Relaxed structures: F-43m ZnS(110) on Fm-3m Na2O(110)

1 cell of ZnS(110) on 1 of Na2O(110), with [1-10] along [1-10]; the film is strained by +1.7% and +1.7% in the plane and −1.1% along its normal. The learned potential PET-MAD placed the film on the substrate, for up to three pairs of terminations. DFT then relaxed up to 6 Å on each side of the interface, with the rest of the substrate held and the rest of the film rigid, and the same atoms of each slab alone.

The interface (20 Na, 10 O, 10 S and 10 Zn atoms), relaxed in r2SCAN+rVV10:
50
Lattice="3.8615 0 0 0 5.461 0 0 0 50.4" pbc="T T F"
Na 0.003 1.464 7.052
Na 0.002 3.99 7.055
O 1.933 2.729 7.207
O 0 5.46 8.943
Na 1.932 1.36 9.028
Na 1.931 4.098 9.026
Na 0 1.367 10.938
Na 0 4.093 10.938
O 1.932 2.73 10.956
O 0 0 12.857
Na 1.931 1.365 12.857
Na 1.931 4.096 12.857
Na 0 1.365 14.788
O 1.931 2.731 14.788
Na 0 4.096 14.788
O 0 0 16.719
Na 1.931 1.365 16.719
Na 1.931 4.096 16.719
Na 0 1.365 18.65
O 1.931 2.731 18.65
Na 0 4.096 18.65
Na 1.932 4.111 20.534
O 0.001 0.009 20.595
Na 1.932 1.376 20.615
Na 0.003 4.069 22.417
O 1.934 2.765 22.477
Na 0.003 1.405 22.633
Na 1.935 4.279 24.139
O 0.005 0.04 24.476
Na 1.935 1.4 24.912
Zn 0.006 4.806 26.334
S 1.937 3.501 26.565
S 0.009 0.771 28.244
Zn 1.94 2.096 28.392
Zn 0.01 4.853 30.145
S 1.941 3.518 30.215
S 0.011 0.765 32.054
Zn 1.942 2.106 32.055
S 1.942 3.496 33.931
Zn 0.011 4.836 33.932
S 0.011 0.765 35.809
Zn 1.942 2.106 35.809
S 1.942 3.496 37.686
Zn 0.011 4.836 37.687
Zn 1.942 2.1 39.539
S 0.011 0.751 39.58
S 1.941 3.495 41.433
Zn 0.011 4.834 41.512
Zn 1.937 1.725 42.869
S 0.008 0.687 43.413

The strained slab of F-43m ZnS(110) alone (10 S and 10 Zn atoms), relaxed in r2SCAN+rVV10:
20
Lattice="3.8615 0 0 0 5.461 0 0 0 30.24" pbc="T T F"
S 1.946 3.421 6.576
Zn 0.013 4.457 7.12
Zn 1.948 2.11 8.479
S 0.015 0.769 8.563
S 1.947 3.486 10.414
Zn 0.018 4.832 10.453
S 0.018 0.774 12.305
Zn 1.949 2.115 12.306
S 1.948 3.505 14.183
Zn 0.018 4.845 14.183
S 0.018 0.774 16.06
Zn 1.949 2.115 16.061
S 1.948 3.505 17.937
Zn 0.018 4.845 17.938
S 0.018 0.76 19.831
Zn 1.949 2.109 19.79
S 1.948 3.504 21.684
Zn 0.018 4.843 21.763
Zn 1.944 1.734 23.12
S 0.015 0.696 23.664
